Relaxed crystal structures

Ba3As2P (P-62m), relaxed in HSE06:
{"group": "P-62m", "cell": {"a": 8.641, "c": 6.516}, "sites": [["Ba", "3f", 0.3, 0, 0], ["Ba", "3g", 0.6476, 0, 0.5], ["As", "4h", "1/3", "2/3", 0.1942], ["P", "2e", 0, 0, 0.327]]}

LaAs2P3 (P21/m), relaxed in HSE06:
{"group": "P2_1/m", "cell": {"a": 5.059, "b": 9.811, "c": 5.704, "beta": 105.63}, "sites": [["La", "2e", 0.0493, 0.25, 0.3664], ["As", "4f", 0.2781, 0.5451, 0.3823], ["P", "2e", 0.2858, 0.25, 0.9188], ["P", "4f", 0.3891, 0.5928, 0.028]]}

LaAs2P3 (P21/m), relaxed in HSE06:
{"group": "P2_1/m", "cell": {"a": 4.764, "b": 10.089, "c": 5.803, "beta": 107.55}, "sites": [["La", "2e", 0.1353, 0.25, 0.4166], ["P", "4f", 0.2981, 0.5546, 0.4016], ["P", "2e", 0.2705, 0.25, 0.9403], ["As", "4f", 0.3579, 0.5953, 0.0242]]}
